Relaxed surfaces of YRh5 (P6/mmm)

Miller indices refer to the conventional cell with roughly a = 5.1 Å, c = 4.3 Å. A slab's termination, or an adsorbate's site, needn't be the most stable one. Unless it was free, the lattice is the bulk crystal's, which may come from another functional.

A (21-31) slab (70 Rh and 14 Y atoms), relaxed in r2SCAN with the first 30 atoms held:
84
Lattice="9.9484 0 0 4.3981 12.716 0 0 0 26.342" pbc="T T F"
Rh 2.95 1.756 11.594
Y 4.049 4.935 11.594
Rh 9.023 4.935 11.594
Rh 5.149 8.114 11.594
Y 6.248 11.293 11.594
Rh 11.222 11.293 11.594
Rh 1.35 3.757 12.119
Rh 3.549 10.115 12.119
Rh 11.048 6.347 12.382
Rh 13.247 12.705 12.382
Rh 8.599 2.579 12.645
Rh 10.798 8.937 12.645
Rh 0.925 1.4 13.171
Y 5.899 1.4 13.171
Rh 6.999 4.579 13.171
Rh 3.124 7.758 13.171
Y 8.098 7.758 13.171
Rh 9.198 10.937 13.171
Rh 3.2 0.222 13.697
Rh 5.399 6.58 13.697
Rh 2.95 2.812 13.96
Rh 5.149 9.17 13.96
Rh 2.699 5.402 14.223
Rh 4.898 11.76 14.223
Rh 8.849 1.045 14.748
Rh 4.974 4.224 14.748
Y 9.948 4.224 14.748
Rh 11.048 7.403 14.748
Rh 7.173 10.582 14.748
Y 12.147 10.582 14.748
Rh 13.27 10.649 7.717
Rh 8.505 0.472 8.115
Rh 10.801 6.898 8.149
Rh 7.047 2.472 8.452
Rh 3.101 5.741 8.549
Rh 9.305 8.907 8.465
Rh 5.312 12.078 8.569
Y 8.102 5.464 8.804
Y 10.484 11.725 8.769
Rh 5.285 4.353 8.898
Rh 7.582 10.864 9.029
Rh 2.844 0.767 9.243
Rh 5.091 6.952 9.347
Rh 5.026 9.588 9.338
Rh 2.872 3.315 9.399
Rh 7.197 8.397 9.934
Rh 11.113 5.15 10.017
Y 12.292 8.441 10.019
Rh 5.048 2.024 10.084
Y 10.101 1.985 10.106
Rh 13.321 11.516 10.066
Rh 9.566 7.261 10.387
Rh 7.401 0.962 10.462
Rh 6.967 3.556 10.803
Rh 9.195 9.809 10.849
Rh 8.832 12.373 10.969
Rh 6.745 6.127 11.134
Rh 7.252 3.032 15.208
Rh 9.564 9.502 15.373
Rh 7.03 5.603 15.539
Rh 9.201 12.066 15.493
Rh 6.597 8.197 15.88
Rh 4.432 1.898 15.955
Y 3.897 7.174 16.236
Y 1.705 0.718 16.323
Rh 2.885 4.009 16.325
Rh 8.949 7.134 16.259
Rh 5.075 10.359 16.276
Rh 6.801 0.762 16.408
Rh 11.125 5.844 16.944
Rh 8.906 2.207 16.995
Rh 13.369 12.287 17.004
Rh 11.153 8.392 17.099
Rh 10.814 11.011 17.313
Rh 8.712 4.806 17.444
Y 5.895 3.695 17.538
Y 7.911 10.15 17.573
Rh 10.896 3.418 17.794
Rh 13.084 9.797 17.773
Rh 4.692 0.252 17.877
Rh 6.951 6.687 17.89
Rh 3.196 2.261 18.193
Rh 5.493 8.687 18.227
Rh 5.125 11.226 18.625

A (10-13) slab (80 Rh and 16 Y atoms), relaxed in r2SCAN with the first 34 atoms held:
96
Lattice="10.3643 0 0 2.5911 14.1306 0 0 0 26.2004" pbc="T T F"
Rh 2.591 2.728 11.283
Rh 7.773 2.728 11.283
Y 5.182 1.303 11.738
Y 10.364 1.303 11.738
Rh 3.887 8.368 11.738
Rh 6.478 8.368 11.738
Rh 9.069 8.368 11.738
Rh 11.66 8.368 11.738
Rh 5.182 14.008 12.192
Rh 10.364 14.008 12.192
Rh 5.182 6.23 12.419
Rh 10.364 6.23 12.419
Rh 2.591 12.582 12.646
Rh 7.773 12.582 12.646
Rh 1.296 4.092 13.1
Rh 3.887 4.092 13.1
Rh 6.478 4.092 13.1
Rh 9.069 4.092 13.1
Y 5.182 11.157 13.1
Y 10.364 11.157 13.1
Rh 2.591 9.732 13.554
Rh 7.773 9.732 13.554
Rh 2.591 1.954 13.781
Rh 7.773 1.954 13.781
Rh 5.182 8.306 14.009
Rh 10.364 8.306 14.009
Y 2.591 6.881 14.463
Y 7.773 6.881 14.463
Rh 3.887 13.946 14.463
Rh 6.478 13.946 14.463
Rh 9.069 13.946 14.463
Rh 11.66 13.946 14.463
Rh 5.182 5.456 14.917
Rh 10.364 5.456 14.917
Rh 5.05 12.305 8.211
Rh 10.389 12.459 8.176
Y 10.314 0.239 8.315
Rh 7.187 5.66 8.341
Rh 3.515 7.003 8.322
Rh 4.696 4.804 8.476
Rh 2.54 11.367 8.517
Rh 7.705 11.695 8.463
Rh 9.601 5.178 8.642
Rh 1.535 3.053 8.927
Rh 6.706 3.158 8.998
Rh 9.268 2.695 9.149
Rh 4.134 2.435 9.152
Rh 2.167 8.719 9.292
Y 10.073 10.059 9.42
Rh 7.786 7.994 9.495
Y 5.189 9.843 9.459
Rh 7.668 0.705 9.592
Rh 2.44 0.669 9.658
Rh 5.455 6.94 9.806
Rh 10.424 7.186 9.751
Rh 3.827 12.667 10.424
Rh 6.406 12.689 10.385
Rh 9.001 12.73 10.384
Rh 11.605 12.664 10.42
Y 2.63 5.715 10.678
Rh 10.531 4.119 10.805
Rh 5.173 4.08 10.854
Rh 7.692 10.482 10.919
Y 7.865 5.593 10.962
Rh 2.577 10.521 11.066
Y 5.185 2.49 15.163
Y 10.369 2.495 15.167
Rh 2.588 11.907 15.372
Rh 7.774 11.896 15.361
Rh 2.6 3.917 15.487
Rh 7.782 3.969 15.465
Rh 3.892 9.707 15.762
Rh 6.473 9.675 15.776
Rh 9.089 9.693 15.763
Rh 11.666 9.696 15.77
Rh 2.586 1.091 16.438
Rh 7.786 1.138 16.423
Rh 5.152 7.559 16.564
Rh 10.38 7.565 16.577
Rh 5.173 0.242 16.721
Rh 10.368 0.217 16.707
Y 5.215 12.383 16.766
Y 10.331 12.404 16.762
Rh 1.301 5.392 17.139
Rh 6.522 5.485 17.141
Rh 9.044 5.467 17.146
Rh 3.902 5.37 17.152
Rh 1.275 2.918 17.608
Rh 3.931 2.894 17.609
Rh 6.476 2.994 17.569
Rh 9.102 2.985 17.584
Rh 7.781 10.622 17.734
Rh 2.585 10.647 17.825
Y 2.594 7.911 17.926
Rh 5.182 9.87 18.003
Rh 10.367 9.875 18.002

A (10-12) slab (30 Rh and 6 Y atoms), relaxed in r2SCAN with the first 14 atoms held:
36
Lattice="5.1822 0 0 0 9.9484 0 0 0 26.9122" pbc="T T F"
Rh 1.296 0.751 11.521
Rh 3.887 0.751 11.521
Rh 2.591 5.05 11.843
Y 0 3.7 12.488
Rh 0 8.674 12.488
Rh 2.591 2.35 13.134
Rh 1.296 6.65 13.456
Rh 3.887 6.65 13.456
Rh 0 1.001 13.779
Rh 2.591 4.625 14.424
Y 2.591 9.599 14.424
Rh 0 8.25 15.069
Rh 1.296 2.601 15.391
Rh 3.887 2.601 15.391
Rh 2.376 2.618 8.186
Rh 3.207 7.613 8.543
Rh 0.699 6.989 8.782
Y 5.081 2.062 9.114
Rh 2.612 0.217 9.182
Rh 3.747 5.122 9.426
Rh 1.201 4.651 9.604
Rh 4.996 9.116 9.737
Rh 2.681 2.845 10.631
Y 2.506 7.911 11.079
Rh 5.112 6.364 11.163
Rh 2.521 6.936 15.75
Y 5.097 5.388 15.833
Rh 0.09 0.506 16.281
Rh 2.405 4.184 17.175
Rh 3.792 8.649 17.309
Rh 1.156 8.178 17.486
Rh 0.021 3.134 17.731
Y 2.49 1.289 17.798
Rh 3.29 6.31 18.13
Rh 0.616 5.686 18.369
Rh 4.967 0.733 18.726
